Relaxed crystal structures

Bi3Os3O11 (Pn-3), relaxed in PBEsol:
{"group": "Pn-3", "origin": 2, "cell": {"a": 9.319}, "sites": [["Bi", "8e", 0.3835, 0.3835, 0.3835], ["Bi", "4b", 0, 0, 0], ["Os", "12g", 0.3847, 0.75, 0.25], ["O", "8e", 0.1472, 0.1472, 0.1472], ["O", "12f", 0.5864, 0.25, 0.25], ["O", "24h", 0.6019, 0.2428, 0.5361]]}

BiRh2O6 (Pnnm), relaxed in r2SCAN:
{"group": "Pnnm", "cell": {"a": 4.609, "b": 4.702, "c": 9.589}, "sites": [["Bi", "2a", 0, 0, 0], ["Rh", "4e", 0, 0, 0.3322], ["O", "4g", 0.2907, 0.3526, 0], ["O", "8h", 0.2271, 0.8276, 0.1755]]}

BiPt3O4 (Pm-3n), relaxed in PBEsol:
{"group": "Pm-3n", "cell": {"a": 5.901}, "sites": [["Bi", "2a", 0, 0, 0], ["Pt", "6c", 0.25, 0, 0.5], ["O", "8e", 0.25, 0.25, 0.25]]}

Bi3InIr4O14 (R-3m), relaxed in r2SCAN:
{"group": "R-3m", "cell": {"a": 7.276, "c": 17.547}, "sites": [["Bi", "9e", 0.5, 0, 0], ["In", "3b", 0, 0, 0.5], ["Ir", "3a", 0, 0, 0], ["Ir", "9d", 0.5, 0, 0.5], ["O", "6c", 0, 0, 0.3813], ["O", "18h", 0.1418, -0.1418, 0.1919], ["O", "18h", -0.1383, 0.1383, 0.0559]]}

Bi3HfIr4O14 (R-3m), relaxed in r2SCAN:
{"group": "R-3m", "cell": {"a": 7.213, "c": 17.767}, "sites": [["Bi", "9e", 0.5, 0, 0], ["Hf", "3b", 0, 0, 0.5], ["Ir", "3a", 0, 0, 0], ["Ir", "9d", 0.5, 0, 0.5], ["O", "6c", 0, 0, 0.3856], ["O", "18h", 0.1497, -0.1497, 0.1906], ["O", "18h", -0.14, 0.14, 0.056]]}

Bi3ZrIr4O14 (R-3m), relaxed in r2SCAN:
{"group": "R-3m", "cell": {"a": 7.223, "c": 17.769}, "sites": [["Bi", "9e", 0.5, 0, 0], ["Zr", "3b", 0, 0, 0.5], ["Ir", "3a", 0, 0, 0], ["Ir", "9d", 0.5, 0, 0.5], ["O", "6c", 0, 0, 0.3848], ["O", "18h", 0.1489, -0.1489, 0.1908], ["O", "18h", -0.1398, 0.1398, 0.056]]}

CeBi3Ir4O14 (R-3m), relaxed in r2SCAN:
{"group": "R-3m", "cell": {"a": 7.295, "c": 17.934}, "sites": [["Bi", "9e", 0.5, 0, 0], ["Ce", "3b", 0, 0, 0.5], ["Ir", "3a", 0, 0, 0], ["Ir", "9d", 0.5, 0, 0.5], ["O", "6c", 0, 0, 0.3778], ["O", "18h", 0.1418, -0.1418, 0.1939], ["O", "18h", -0.1374, 0.1374, 0.0564]]}

Bi3ZrIr4O14 (R-3m), relaxed in PBEsol:
{"group": "R-3m", "cell": {"a": 7.196, "c": 17.725}, "sites": [["Bi", "9e", 0.5, 0, 0], ["Zr", "3b", 0, 0, 0.5], ["Ir", "3a", 0, 0, 0], ["Ir", "9d", 0.5, 0, 0.5], ["O", "6c", 0, 0, 0.385], ["O", "18h", 0.1489, -0.1489, 0.1904], ["O", "18h", -0.1394, 0.1394, 0.0563]]}

Bi3RhZrIr3O14 (R-3m), relaxed in PBEsol:
{"group": "R-3m", "cell": {"a": 7.179, "c": 17.756}, "sites": [["Bi", "9e", 0.5, 0, 0], ["Zr", "3b", 0, 0, 0.5], ["Rh", "3a", 0, 0, 0], ["Ir", "9d", 0.5, 0, 0.5], ["O", "6c", 0, 0, 0.3855], ["O", "18h", 0.1487, -0.1487, 0.19], ["O", "18h", -0.1405, 0.1405, 0.0569]]}

Bi3ScIr4O14 (R-3m), relaxed in r2SCAN:
{"group": "R-3m", "cell": {"a": 7.245, "c": 17.534}, "sites": [["Bi", "9e", 0.5, 0, 0], ["Sc", "3b", 0, 0, 0.5], ["Ir", "3a", 0, 0, 0], ["Ir", "9d", 0.5, 0, 0.5], ["O", "6c", 0, 0, 0.3842], ["O", "18h", 0.1445, -0.1445, 0.1914], ["O", "18h", -0.139, 0.139, 0.0558]]}

Bi3RhZrIr3O14 (R-3m), relaxed in r2SCAN:
{"group": "R-3m", "cell": {"a": 7.207, "c": 17.806}, "sites": [["Bi", "9e", 0.5, 0, 0], ["Zr", "3b", 0, 0, 0.5], ["Rh", "3a", 0, 0, 0], ["Ir", "9d", 0.5, 0, 0.5], ["O", "6c", 0, 0, 0.3854], ["O", "18h", 0.1486, -0.1486, 0.1901], ["O", "18h", -0.1412, 0.1412, 0.0567]]}

Bi3RhZrIr3O14 (C2/m), relaxed in r2SCAN:
{"group": "C2/m", "cell": {"a": 12.523, "b": 7.206, "c": 7.253, "beta": 125.41}, "sites": [["Bi", "2b", 0, 0.5, 0], ["Bi", "4e", 0.25, 0.25, 0], ["Zr", "2d", 0, 0.5, 0.5], ["Rh", "2c", 0, 0, 0.5], ["Ir", "2a", 0, 0, 0], ["Ir", "4f", 0.25, 0.25, 0.5], ["O", "4i", 0.3857, 0, 0.1538], ["O", "4i", 0.3392, 0, 0.5741], ["O", "8j", 0.1177, 0.2247, 0.5738], ["O", "4i", 0.9155, 0, 0.1643], ["O", "8j", 0.1254, 0.2095, 0.1691]]}

Bi3RhZrIr3O14 (C2), relaxed in r2SCAN:
{"group": "C2", "cell": {"a": 12.552, "b": 7.245, "c": 7.257, "beta": 125.42}, "sites": [["Bi", "2a", 0, 0.515, 0], ["Bi", "4c", 0.2624, 0.2688, 0.0313], ["Zr", "2b", 0, 0.4692, 0.5], ["Rh", "2b", 0, 0.0082, 0.5], ["Ir", "2a", 0, 0.0098, 0], ["Ir", "4c", 0.2507, 0.2598, 0.5002], ["O", "4c", 0.3863, 0.0126, 0.1572], ["O", "4c", 0.3387, 0.0087, 0.5717], ["O", "4c", 0.1168, 0.2301, 0.5694], ["O", "4c", 0.1207, 0.7918, 0.5772], ["O", "4c", 0.9167, 0.0083, 0.1654], ["O", "4c", 0.1254, 0.2192, 0.1698], ["O", "4c", 0.1245, 0.8005, 0.1684]]}
